Relaxed structures from a DFT study of a neutral In atom on Ga's site in clean GaN(10-10), strained by −3.0% in its plane

They can include metastable forms and reference structures, such as a clean host or a free molecule. Learned potentials proposed many of the starting structures, and made any amorphous part.

A slab (Ga79H16InN80), relaxed in r2SCAN+rVV10 with the first 48 atoms held:
176
Lattice="12.3264 0 0 0 10.0378 0 0 0 27.5" pbc="T T F"
H 0 4.526 6
H 3.082 4.526 6
H 6.163 4.526 6
H 9.245 4.526 6
H 0 9.545 6
H 3.082 9.545 6
H 6.163 9.545 6
H 9.245 9.545 6
H 0 2.208 6.532
H 3.082 2.208 6.532
H 6.163 2.208 6.532
H 9.245 2.208 6.532
H 0 7.226 6.532
H 3.082 7.226 6.532
H 6.163 7.226 6.532
H 9.245 7.226 6.532
Ga 0 0 7.491
Ga 3.082 0 7.491
Ga 6.163 0 7.491
Ga 9.245 0 7.491
N 0 1.891 7.491
N 3.082 1.891 7.491
N 6.163 1.891 7.491
N 9.245 1.891 7.491
Ga 0 5.019 7.491
Ga 3.082 5.019 7.491
Ga 6.163 5.019 7.491
Ga 9.245 5.019 7.491
N 0 6.91 7.491
N 3.082 6.91 7.491
N 6.163 6.91 7.491
N 9.245 6.91 7.491
Ga 1.541 2.509 8.427
Ga 4.622 2.509 8.427
Ga 7.704 2.509 8.427
Ga 10.786 2.509 8.427
N 1.541 4.4 8.427
N 4.622 4.4 8.427
N 7.704 4.4 8.427
N 10.786 4.4 8.427
Ga 1.541 7.528 8.427
Ga 4.622 7.528 8.427
Ga 7.704 7.528 8.427
Ga 10.786 7.528 8.427
N 1.541 9.419 8.427
N 4.622 9.419 8.427
N 7.704 9.419 8.427
N 10.786 9.419 8.427
N 1.542 1.882 10.243
N 4.622 1.882 10.243
N 7.703 1.882 10.243
N 10.786 1.882 10.243
N 1.541 6.9 10.243
N 4.622 6.901 10.243
N 7.704 6.9 10.243
N 10.786 6.9 10.243
Ga 1.541 4.979 10.266
Ga 4.622 4.979 10.266
Ga 7.704 4.979 10.266
Ga 10.786 4.979 10.266
Ga 1.541 9.998 10.265
Ga 4.622 9.998 10.265
Ga 7.704 9.998 10.265
Ga 10.786 9.998 10.265
Ga 0.001 2.477 11.223
Ga 3.082 2.477 11.224
Ga 6.163 2.477 11.224
Ga 9.244 2.477 11.223
Ga 0 7.495 11.223
Ga 3.082 7.495 11.223
Ga 6.163 7.495 11.223
Ga 9.245 7.495 11.223
N 0 9.41 11.248
N 3.082 9.411 11.248
N 6.163 9.411 11.248
N 9.245 9.41 11.248
N 0.001 4.392 11.25
N 3.082 4.392 11.251
N 6.163 4.392 11.251
N 9.244 4.392 11.25
N 0.002 1.88 13.056
N 3.083 1.881 13.058
N 6.162 1.881 13.058
N 9.242 1.88 13.055
Ga 0.002 4.982 13.086
Ga 3.083 4.982 13.086
Ga 6.162 4.982 13.086
Ga 9.243 4.982 13.086
N 0.001 6.898 13.056
N 3.082 6.899 13.056
N 6.163 6.899 13.056
N 9.244 6.898 13.056
Ga 0 10.001 13.083
Ga 3.081 10.002 13.083
Ga 6.164 10.002 13.083
Ga 9.245 10.001 13.083
Ga 1.543 2.479 14.026
Ga 4.622 2.478 14.029
Ga 7.702 2.479 14.026
Ga 10.786 2.478 14.018
Ga 1.541 7.497 14.024
Ga 4.622 7.498 14.023
Ga 7.704 7.497 14.024
Ga 10.786 7.497 14.022
N 1.543 4.393 14.064
N 4.622 4.392 14.064
N 7.702 4.393 14.064
N 10.786 4.392 14.058
N 1.54 9.411 14.058
N 4.622 9.412 14.057
N 7.704 9.411 14.058
N 10.786 9.41 14.057
N 1.547 1.882 15.864
N 4.622 1.88 15.869
N 7.698 1.882 15.864
N 10.786 1.875 15.853
Ga 1.545 4.973 15.915
Ga 4.622 4.976 15.913
Ga 7.7 4.973 15.915
Ga 10.786 4.976 15.906
N 1.541 6.892 15.861
N 4.622 6.894 15.86
N 7.704 6.892 15.861
N 10.786 6.895 15.861
Ga 1.54 10.001 15.904
Ga 4.622 10 15.903
Ga 7.705 10.001 15.904
Ga 10.786 9.993 15.907
Ga 3.09 2.496 16.822
Ga 6.155 2.496 16.822
Ga 9.247 2.489 16.792
Ga 12.324 2.489 16.792
Ga 0.001 7.513 16.796
Ga 3.082 7.509 16.796
Ga 6.163 7.509 16.796
Ga 9.244 7.513 16.795
N -0.001 4.396 16.876
N 3.088 4.403 16.896
N 6.156 4.403 16.896
N 9.246 4.395 16.876
N 0.001 9.418 16.876
N 3.082 9.412 16.864
N 6.163 9.412 16.864
N 9.243 9.418 16.876
N 3.019 1.838 18.661
N 6.226 1.838 18.661
N 9.269 1.855 18.667
N 12.302 1.855 18.667
N 3.081 6.899 18.676
N 6.163 6.899 18.676
N 9.246 6.878 18.672
N 12.325 6.878 18.673
Ga 3.086 4.986 18.812
Ga 6.159 4.985 18.812
Ga 9.246 4.974 18.794
Ga 12.325 4.974 18.795
Ga 3.061 9.98 18.772
Ga 6.184 9.98 18.773
Ga 9.249 9.988 18.801
Ga 12.323 9.988 18.801
Ga 1.506 2.636 19.388
Ga 7.739 2.636 19.388
Ga 10.786 2.646 19.411
Ga 1.534 7.653 19.412
Ga 4.622 7.661 19.437
Ga 7.711 7.653 19.412
Ga 10.786 7.65 19.409
N 1.54 4.412 19.702
N 7.705 4.413 19.702
N 10.786 4.423 19.708
N 1.536 9.429 19.712
N 7.709 9.429 19.712
N 10.786 9.426 19.709
N 4.622 9.466 19.693
In 4.622 2.563 19.8
N 4.622 4.599 19.821

A slab (Ga79H16InN80), relaxed in r2SCAN+rVV10 with the first 48 atoms held:
176
Lattice="12.3264 0 0 0 10.0378 0 0 0 27.5" pbc="T T F"
H 0 4.526 6
H 3.082 4.526 6
H 6.163 4.526 6
H 9.245 4.526 6
H 0 9.545 6
H 3.082 9.545 6
H 6.163 9.545 6
H 9.245 9.545 6
H 0 2.208 6.532
H 3.082 2.208 6.532
H 6.163 2.208 6.532
H 9.245 2.208 6.532
H 0 7.226 6.532
H 3.082 7.226 6.532
H 6.163 7.226 6.532
H 9.245 7.226 6.532
Ga 0 0 7.491
Ga 3.082 0 7.491
Ga 6.163 0 7.491
Ga 9.245 0 7.491
N 0 1.891 7.491
N 3.082 1.891 7.491
N 6.163 1.891 7.491
N 9.245 1.891 7.491
Ga 0 5.019 7.491
Ga 3.082 5.019 7.491
Ga 6.163 5.019 7.491
Ga 9.245 5.019 7.491
N 0 6.91 7.491
N 3.082 6.91 7.491
N 6.163 6.91 7.491
N 9.245 6.91 7.491
Ga 1.541 2.509 8.427
Ga 4.622 2.509 8.427
Ga 7.704 2.509 8.427
Ga 10.786 2.509 8.427
N 1.541 4.4 8.427
N 4.622 4.4 8.427
N 7.704 4.4 8.427
N 10.786 4.4 8.427
Ga 1.541 7.528 8.427
Ga 4.622 7.528 8.427
Ga 7.704 7.528 8.427
Ga 10.786 7.528 8.427
N 1.541 9.419 8.427
N 4.622 9.419 8.427
N 7.704 9.419 8.427
N 10.786 9.419 8.427
N 1.541 1.882 10.244
N 4.622 1.882 10.244
N 7.705 1.882 10.244
N 10.785 1.882 10.244
N 1.541 6.901 10.243
N 4.622 6.901 10.243
N 7.705 6.9 10.243
N 10.785 6.9 10.243
Ga 1.541 4.979 10.265
Ga 4.622 4.979 10.265
Ga 7.705 4.979 10.265
Ga 10.785 4.979 10.265
Ga 1.541 9.998 10.265
Ga 4.622 9.998 10.265
Ga 7.706 9.998 10.265
Ga 10.784 9.998 10.265
Ga 0 2.477 11.224
Ga 3.082 2.477 11.225
Ga 6.163 2.477 11.224
Ga 9.245 2.476 11.227
N 0 4.392 11.248
N 3.082 4.392 11.249
N 6.163 4.392 11.248
N 9.245 4.391 11.25
Ga 0 7.495 11.222
Ga 3.082 7.496 11.224
Ga 6.164 7.495 11.222
Ga 9.245 7.496 11.224
N 3.082 9.411 11.248
N 6.165 9.411 11.246
N 12.325 9.411 11.246
N 9.245 9.412 11.253
N 0 1.881 13.058
N 3.082 1.88 13.06
N 6.163 1.881 13.058
N 9.245 1.879 13.063
Ga -0.001 4.982 13.082
Ga 3.082 4.983 13.084
Ga 6.164 4.982 13.082
Ga 9.245 4.982 13.085
N 0 6.898 13.054
N 3.082 6.9 13.057
N 6.164 6.898 13.054
N 9.245 6.899 13.056
Ga 3.082 10.001 13.084
Ga 6.166 10.002 13.079
Ga 9.245 10 13.091
Ga 12.323 10.002 13.079
Ga 1.541 2.479 14.027
Ga 4.622 2.479 14.027
Ga 7.702 2.477 14.029
Ga 10.788 2.477 14.029
Ga 1.539 7.499 14.023
Ga 4.624 7.499 14.023
Ga 7.704 7.497 14.023
Ga 10.786 7.497 14.023
N 1.54 4.392 14.057
N 4.623 4.392 14.057
N 7.704 4.391 14.058
N 10.786 4.391 14.058
N 1.535 9.413 14.051
N 4.628 9.413 14.051
N 7.701 9.411 14.064
N 10.789 9.411 14.064
N 1.546 1.881 15.871
N 4.618 1.881 15.871
N 7.7 1.874 15.87
N 10.79 1.874 15.87
Ga 1.534 4.979 15.903
Ga 4.629 4.979 15.903
Ga 7.702 4.975 15.906
Ga 10.787 4.975 15.906
N 1.534 6.895 15.86
N 4.629 6.895 15.86
N 7.701 6.896 15.859
N 10.788 6.896 15.859
Ga 1.537 9.998 15.899
Ga 4.627 9.998 15.899
Ga 7.698 9.992 15.916
Ga 10.792 9.992 15.916
Ga 0.004 2.48 16.814
Ga 3.082 2.515 16.806
Ga 6.159 2.48 16.814
Ga 9.245 2.496 16.797
Ga -0.001 7.522 16.799
Ga 3.082 7.506 16.791
Ga 6.164 7.522 16.799
Ga 9.245 7.503 16.797
N 3.082 9.4 16.815
N -0.001 4.387 16.875
N 3.082 4.421 16.87
N 6.164 4.386 16.875
N 9.245 4.4 16.873
N 0.009 9.428 16.903
N 6.154 9.428 16.903
N 9.245 9.409 16.867
N 0.025 1.854 18.711
N 6.138 1.854 18.711
N 9.245 1.858 18.668
N 3.082 2.009 18.715
N 3.082 6.918 18.683
N 6.193 6.877 18.656
N 9.245 6.869 18.675
N 12.297 6.877 18.656
Ga 3.082 5.005 18.781
Ga 6.189 4.982 18.78
Ga 9.245 4.963 18.798
Ga 12.3 4.982 18.781
Ga 9.245 9.99 18.775
In 3.082 9.976 18.93
Ga 6.174 9.974 18.854
Ga 12.315 9.974 18.854
Ga 7.705 2.62 19.415
Ga 10.785 2.62 19.415
Ga 1.518 2.726 19.442
Ga 4.645 2.726 19.442
Ga 7.716 7.661 19.412
Ga 10.773 7.661 19.412
Ga 1.502 7.588 19.467
Ga 4.661 7.588 19.467
N 7.707 4.399 19.702
N 10.783 4.399 19.702
N 1.53 4.507 19.715
N 4.634 4.507 19.715
N 7.737 9.435 19.712
N 10.752 9.435 19.712
N 1.394 9.335 19.922
N 4.769 9.335 19.922

A slab (Ga79H16InN80), relaxed in r2SCAN+rVV10 with the first 48 atoms held:
176
Lattice="12.3264 0 0 0 10.0378 0 0 0 27.5" pbc="T T F"
H 0 4.526 6
H 3.082 4.526 6
H 6.163 4.526 6
H 9.245 4.526 6
H 0 9.545 6
H 3.082 9.545 6
H 6.163 9.545 6
H 9.245 9.545 6
H 0 2.208 6.532
H 3.082 2.208 6.532
H 6.163 2.208 6.532
H 9.245 2.208 6.532
H 0 7.226 6.532
H 3.082 7.226 6.532
H 6.163 7.226 6.532
H 9.245 7.226 6.532
Ga 0 0 7.491
Ga 3.082 0 7.491
Ga 6.163 0 7.491
Ga 9.245 0 7.491
N 0 1.891 7.491
N 3.082 1.891 7.491
N 6.163 1.891 7.491
N 9.245 1.891 7.491
Ga 0 5.019 7.491
Ga 3.082 5.019 7.491
Ga 6.163 5.019 7.491
Ga 9.245 5.019 7.491
N 0 6.91 7.491
N 3.082 6.91 7.491
N 6.163 6.91 7.491
N 9.245 6.91 7.491
Ga 1.541 2.509 8.427
Ga 4.622 2.509 8.427
Ga 7.704 2.509 8.427
Ga 10.786 2.509 8.427
N 1.541 4.4 8.427
N 4.622 4.4 8.427
N 7.704 4.4 8.427
N 10.786 4.4 8.427
Ga 1.541 7.528 8.427
Ga 4.622 7.528 8.427
Ga 7.704 7.528 8.427
Ga 10.786 7.528 8.427
N 1.541 9.419 8.427
N 4.622 9.419 8.427
N 7.704 9.419 8.427
N 10.786 9.419 8.427
N 1.541 1.881 10.242
N 4.623 1.881 10.242
N 7.707 1.881 10.24
N 10.782 1.881 10.24
N 1.541 6.901 10.244
N 4.622 6.901 10.244
N 7.705 6.901 10.244
N 10.785 6.901 10.244
Ga 1.541 4.979 10.266
Ga 4.622 4.979 10.266
Ga 7.704 4.979 10.266
Ga 10.785 4.979 10.266
Ga 1.54 9.997 10.266
Ga 4.623 9.997 10.266
Ga 7.705 9.997 10.266
Ga 10.785 9.997 10.266
Ga 3.082 2.476 11.223
Ga 6.167 2.477 11.216
Ga 9.245 2.475 11.225
Ga 12.322 2.477 11.216
N 0 4.393 11.25
N 6.163 4.393 11.25
Ga 0 7.494 11.224
Ga 3.082 7.496 11.225
Ga 6.164 7.494 11.224
Ga 9.245 7.495 11.225
N -0.001 9.409 11.25
N 6.164 9.409 11.25
N 3.082 4.391 11.251
N 9.245 4.391 11.251
N 3.082 9.412 11.251
N 9.245 9.41 11.253
N 6.174 1.881 13.042
N 12.316 1.881 13.042
N 3.082 1.884 13.06
N 9.245 1.879 13.058
Ga -0.001 4.981 13.086
Ga 3.082 4.98 13.088
Ga 6.164 4.981 13.086
Ga 9.245 4.981 13.087
N 3.082 6.895 13.057
N 6.165 6.897 13.058
N 9.245 6.899 13.059
N 12.325 6.897 13.058
Ga 0 10.003 13.085
Ga 3.082 10.004 13.087
Ga 6.164 10.003 13.085
Ga 9.245 10.001 13.089
Ga 1.526 2.482 14.01
Ga 4.637 2.482 14.01
Ga 7.705 2.475 14.028
Ga 10.785 2.475 14.028
Ga 1.541 7.496 14.021
Ga 4.622 7.496 14.021
Ga 7.704 7.498 14.027
Ga 10.786 7.498 14.027
N 1.541 4.397 14.069
N 4.622 4.397 14.069
N 7.704 4.39 14.062
N 10.785 4.39 14.062
N 1.542 9.404 14.054
N 4.621 9.404 14.054
N 7.702 9.412 14.066
N 10.787 9.412 14.066
N 1.43 1.831 15.807
N 4.733 1.831 15.807
N 7.722 1.876 15.869
N 10.768 1.876 15.869
Ga 1.536 5.006 15.915
Ga 4.627 5.006 15.915
Ga 7.705 4.976 15.91
Ga 10.784 4.976 15.91
N 1.54 6.928 15.871
N 4.623 6.928 15.871
N 7.705 6.894 15.864
N 10.784 6.894 15.864
Ga 1.521 9.967 15.907
Ga 4.642 9.967 15.908
Ga 7.706 9.996 15.917
Ga 10.783 9.996 15.917
Ga 6.19 2.494 16.81
Ga 9.245 2.499 16.807
Ga 12.299 2.494 16.81
Ga 3.082 7.536 16.827
Ga 6.173 7.514 16.811
Ga 9.245 7.507 16.805
Ga 12.317 7.514 16.811
In 3.082 2.435 16.912
N 0.001 4.399 16.881
N 6.162 4.4 16.881
N 9.245 4.403 16.884
N 3.082 4.524 16.91
N 6.174 9.414 16.899
N 9.245 9.411 16.882
N 12.315 9.414 16.899
N 3.082 9.467 16.922
N 0.018 1.867 18.703
N 6.145 1.867 18.703
N 9.245 1.856 18.682
N 3.082 6.903 18.707
N 6.176 6.875 18.682
N 9.245 6.879 18.687
N 12.314 6.875 18.682
Ga 3.082 4.999 18.835
Ga 6.171 4.971 18.798
Ga 9.245 4.971 18.808
Ga 12.318 4.971 18.797
Ga 0.006 9.991 18.82
Ga 6.158 9.991 18.82
Ga 9.245 9.987 18.799
Ga 3.082 9.961 18.921
N 3.082 1.824 18.991
Ga 7.707 2.628 19.418
Ga 10.783 2.628 19.418
Ga 1.522 7.631 19.44
Ga 4.641 7.631 19.44
Ga 7.708 7.661 19.42
Ga 10.782 7.661 19.42
Ga 1.512 2.656 19.542
Ga 4.651 2.656 19.542
N 1.53 4.449 19.729
N 4.634 4.449 19.729
N 7.705 4.407 19.709
N 10.784 4.407 19.709
N 7.708 9.439 19.714
N 10.782 9.439 19.714
N 1.514 9.402 19.76
N 4.65 9.402 19.76

A slab (Ga79H16InN80), relaxed in r2SCAN+rVV10 with the first 48 atoms held:
176
Lattice="12.3264 0 0 0 10.0378 0 0 0 27.5" pbc="T T F"
H 0 4.526 6
H 3.082 4.526 6
H 6.163 4.526 6
H 9.245 4.526 6
H 0 9.545 6
H 3.082 9.545 6
H 6.163 9.545 6
H 9.245 9.545 6
H 0 2.208 6.532
H 3.082 2.208 6.532
H 6.163 2.208 6.532
H 9.245 2.208 6.532
H 0 7.226 6.532
H 3.082 7.226 6.532
H 6.163 7.226 6.532
H 9.245 7.226 6.532
Ga 0 0 7.491
Ga 3.082 0 7.491
Ga 6.163 0 7.491
Ga 9.245 0 7.491
N 0 1.891 7.491
N 3.082 1.891 7.491
N 6.163 1.891 7.491
N 9.245 1.891 7.491
Ga 0 5.019 7.491
Ga 3.082 5.019 7.491
Ga 6.163 5.019 7.491
Ga 9.245 5.019 7.491
N 0 6.91 7.491
N 3.082 6.91 7.491
N 6.163 6.91 7.491
N 9.245 6.91 7.491
Ga 1.541 2.509 8.427
Ga 4.622 2.509 8.427
Ga 7.704 2.509 8.427
Ga 10.786 2.509 8.427
N 1.541 4.4 8.427
N 4.622 4.4 8.427
N 7.704 4.4 8.427
N 10.786 4.4 8.427
Ga 1.541 7.528 8.427
Ga 4.622 7.528 8.427
Ga 7.704 7.528 8.427
Ga 10.786 7.528 8.427
N 1.541 9.419 8.427
N 4.622 9.419 8.427
N 7.704 9.419 8.427
N 10.786 9.419 8.427
N 1.537 1.884 10.244
N 4.622 1.882 10.245
N 7.707 1.884 10.244
N 10.786 1.882 10.246
N 1.537 6.899 10.243
N 4.622 6.901 10.245
N 7.708 6.899 10.243
N 10.786 6.901 10.245
Ga 1.538 4.978 10.266
Ga 4.622 4.98 10.267
Ga 7.706 4.978 10.266
Ga 10.786 4.979 10.268
Ga 1.531 10 10.259
Ga 4.622 9.998 10.262
Ga 7.714 10 10.259
Ga 10.786 9.997 10.269
Ga -0.001 2.477 11.23
Ga 3.08 2.477 11.223
Ga 6.165 2.477 11.223
Ga 9.246 2.477 11.23
N 3.08 4.391 11.248
N 6.164 4.391 11.248
Ga -0.001 7.494 11.229
Ga 3.078 7.496 11.221
Ga 6.167 7.496 11.221
Ga 9.245 7.494 11.229
N 3.07 9.411 11.225
N 6.175 9.411 11.225
N -0.001 4.393 11.255
N 9.245 4.393 11.255
N -0.001 9.411 11.256
N 9.246 9.411 11.256
N 0 1.879 13.065
N 3.082 1.886 13.061
N 6.162 1.885 13.061
N 9.245 1.879 13.065
Ga 0 4.983 13.092
Ga 3.071 4.982 13.083
Ga 6.173 4.982 13.083
Ga 9.245 4.983 13.092
N 0 6.901 13.065
N 3.067 6.893 13.053
N 6.178 6.893 13.053
N 9.245 6.901 13.065
Ga 3.064 10.004 13.052
Ga 6.181 10.004 13.052
Ga 9.246 10 13.095
Ga 12.325 10 13.095
N 4.622 9.365 13.915
Ga 1.541 2.474 14.036
Ga 4.622 2.515 14.016
Ga 7.704 2.474 14.036
Ga 10.786 2.479 14.033
Ga 1.54 7.502 14.035
Ga 4.622 7.467 14.005
Ga 7.704 7.502 14.035
Ga 10.786 7.495 14.037
N 1.539 4.387 14.069
N 4.622 4.427 14.06
N 7.706 4.387 14.069
N 10.786 4.393 14.068
N 1.545 9.418 14.076
N 7.699 9.418 14.076
N 10.786 9.41 14.072
N 1.544 1.878 15.88
N 7.701 1.878 15.88
N 10.786 1.878 15.872
N 4.622 2.024 15.876
Ga 1.531 4.978 15.917
Ga 4.622 4.988 15.924
Ga 7.714 4.978 15.917
Ga 10.786 4.974 15.921
N 1.529 6.891 15.869
N 4.622 6.929 15.883
N 7.716 6.891 15.869
N 10.786 6.892 15.875
Ga 1.509 9.994 15.937
In 4.622 9.971 15.921
Ga 7.736 9.994 15.937
Ga 10.786 9.997 15.923
Ga 3.066 2.534 16.829
Ga 6.179 2.534 16.829
Ga 9.247 2.49 16.818
Ga 12.324 2.491 16.818
Ga 3.055 7.477 16.846
Ga 6.19 7.477 16.847
Ga 9.249 7.513 16.817
Ga 12.322 7.513 16.817
N 3.073 4.438 16.905
N 6.172 4.438 16.905
N 9.247 4.395 16.892
N 12.324 4.395 16.892
N 9.267 9.416 16.905
N 12.304 9.416 16.905
N 2.952 9.366 16.997
N 6.293 9.366 16.997
N -0.001 1.856 18.696
N 3.077 1.861 18.698
N 6.168 1.861 18.699
N 9.246 1.856 18.696
N 0.004 6.881 18.695
N 3.079 6.877 18.734
N 6.166 6.877 18.734
N 9.241 6.881 18.695
Ga 0.001 4.973 18.814
Ga 3.08 4.974 18.841
Ga 6.165 4.974 18.841
Ga 9.244 4.973 18.813
Ga 9.247 9.985 18.831
Ga 12.324 9.986 18.831
Ga 3.054 9.992 18.872
Ga 6.191 9.992 18.873
Ga 1.535 2.636 19.436
Ga 4.622 2.628 19.432
Ga 7.71 2.636 19.436
Ga 10.786 2.636 19.427
Ga 4.622 7.665 19.446
Ga 10.786 7.651 19.43
Ga 1.534 7.663 19.454
Ga 7.711 7.662 19.454
N 1.534 4.412 19.731
N 4.622 4.404 19.731
N 7.711 4.413 19.731
N 10.786 4.416 19.715
N 4.622 9.444 19.738
N 10.786 9.427 19.734
N 1.517 9.437 19.787
N 7.728 9.436 19.787

A slab (Ga79H16InN80), relaxed in r2SCAN+rVV10 with the first 48 atoms held:
176
Lattice="12.3264 0 0 0 10.0378 0 0 0 27.5" pbc="T T F"
H 0 4.526 6
H 3.082 4.526 6
H 6.163 4.526 6
H 9.245 4.526 6
H 0 9.545 6
H 3.082 9.545 6
H 6.163 9.545 6
H 9.245 9.545 6
H 0 2.208 6.532
H 3.082 2.208 6.532
H 6.163 2.208 6.532
H 9.245 2.208 6.532
H 0 7.226 6.532
H 3.082 7.226 6.532
H 6.163 7.226 6.532
H 9.245 7.226 6.532
Ga 0 0 7.491
Ga 3.082 0 7.491
Ga 6.163 0 7.491
Ga 9.245 0 7.491
N 0 1.891 7.491
N 3.082 1.891 7.491
N 6.163 1.891 7.491
N 9.245 1.891 7.491
Ga 0 5.019 7.491
Ga 3.082 5.019 7.491
Ga 6.163 5.019 7.491
Ga 9.245 5.019 7.491
N 0 6.91 7.491
N 3.082 6.91 7.491
N 6.163 6.91 7.491
N 9.245 6.91 7.491
Ga 1.541 2.509 8.427
Ga 4.622 2.509 8.427
Ga 7.704 2.509 8.427
Ga 10.786 2.509 8.427
N 1.541 4.4 8.427
N 4.622 4.4 8.427
N 7.704 4.4 8.427
N 10.786 4.4 8.427
Ga 1.541 7.528 8.427
Ga 4.622 7.528 8.427
Ga 7.704 7.528 8.427
Ga 10.786 7.528 8.427
N 1.541 9.419 8.427
N 4.622 9.419 8.427
N 7.704 9.419 8.427
N 10.786 9.419 8.427
N 7.704 1.881 10.247
N 10.786 1.881 10.247
N 1.526 6.893 10.241
N 4.637 6.893 10.241
N 7.704 6.903 10.247
N 10.785 6.903 10.247
Ga 1.525 10.004 10.247
Ga 4.638 10.004 10.247
N 1.542 1.89 10.25
N 4.621 1.89 10.25
Ga 1.53 4.979 10.266
Ga 4.633 4.979 10.266
Ga 7.705 4.98 10.27
Ga 10.785 4.98 10.27
Ga 7.705 9.996 10.271
Ga 10.784 9.996 10.271
N 3.082 9.361 11.112
Ga 3.082 2.517 11.219
Ga 6.165 2.474 11.236
Ga 9.245 2.477 11.23
Ga 12.324 2.474 11.236
Ga 3.082 7.462 11.205
Ga 6.165 7.499 11.234
Ga 9.245 7.493 11.233
Ga 12.325 7.499 11.234
N 3.082 4.429 11.251
N 6.167 4.388 11.259
N 9.245 4.393 11.256
N 12.323 4.388 11.259
N 0.001 9.418 11.268
N 6.162 9.418 11.268
N 9.245 9.41 11.258
N 0.001 1.882 13.075
N 6.162 1.882 13.075
N 9.245 1.883 13.066
N 3.082 2.029 13.072
Ga 3.082 4.994 13.102
Ga 6.174 4.984 13.094
Ga 9.245 4.98 13.096
Ga 12.315 4.984 13.094
N 3.082 6.931 13.076
N 6.176 6.895 13.064
N 9.245 6.896 13.068
N 12.313 6.895 13.064
In 3.082 9.978 13.098
Ga 6.199 10.001 13.114
Ga 9.245 10.004 13.095
Ga 12.291 10.001 13.114
Ga 7.708 2.478 14.045
Ga 10.782 2.478 14.045
Ga 7.71 7.499 14.043
Ga 10.78 7.499 14.043
Ga 1.525 2.516 14.056
Ga 4.638 2.516 14.056
N 1.531 4.428 14.086
N 4.632 4.428 14.086
N 7.707 4.39 14.078
N 10.782 4.39 14.078
Ga 1.514 7.466 14.067
Ga 4.649 7.466 14.067
N 7.73 9.41 14.087
N 10.76 9.41 14.087
N 1.41 9.362 14.173
N 4.753 9.362 14.173
N 1.538 1.882 15.888
N 4.625 1.882 15.888
N 7.705 1.875 15.885
N 10.785 1.875 15.885
Ga 1.538 4.977 15.947
Ga 4.625 4.977 15.947
Ga 7.704 4.977 15.929
Ga 10.785 4.977 15.929
N 1.539 6.89 15.91
N 4.624 6.89 15.91
N 7.703 6.897 15.884
N 10.787 6.897 15.884
Ga 7.708 9.992 15.939
Ga 10.781 9.992 15.939
Ga 1.517 9.998 15.977
Ga 4.646 9.998 15.977
Ga 3.082 2.49 16.829
Ga 6.168 2.492 16.831
Ga 9.245 2.492 16.825
Ga 12.321 2.492 16.831
Ga 3.082 7.517 16.835
Ga 6.169 7.514 16.836
Ga 9.245 7.512 16.826
Ga 12.321 7.514 16.836
N 3.082 4.394 16.907
N 6.169 4.397 16.906
N 9.245 4.398 16.899
N 12.321 4.397 16.906
N 3.082 9.424 16.914
N 6.184 9.419 16.939
N 9.245 9.416 16.914
N 12.306 9.419 16.939
N 3.082 1.86 18.709
N 6.165 1.86 18.712
N 9.245 1.859 18.705
N 12.325 1.86 18.712
N 3.082 6.881 18.713
N 6.166 6.88 18.714
N 9.245 6.881 18.704
N 12.323 6.88 18.714
Ga 3.082 4.974 18.828
Ga 6.166 4.973 18.829
Ga 9.245 4.973 18.821
Ga 12.324 4.973 18.829
Ga 3.082 9.99 18.841
Ga 9.245 9.988 18.836
Ga 6.172 9.991 18.852
Ga 12.318 9.991 18.852
Ga 1.54 2.638 19.44
Ga 4.623 2.638 19.44
Ga 7.707 2.639 19.441
Ga 10.783 2.639 19.441
Ga 1.539 7.655 19.446
Ga 4.624 7.655 19.446
Ga 7.707 7.655 19.447
Ga 10.782 7.656 19.447
N 1.54 4.416 19.731
N 4.623 4.416 19.731
N 7.707 4.417 19.732
N 10.782 4.417 19.732
N 1.54 9.433 19.743
N 4.623 9.433 19.743
N 7.711 9.432 19.756
N 10.779 9.432 19.756
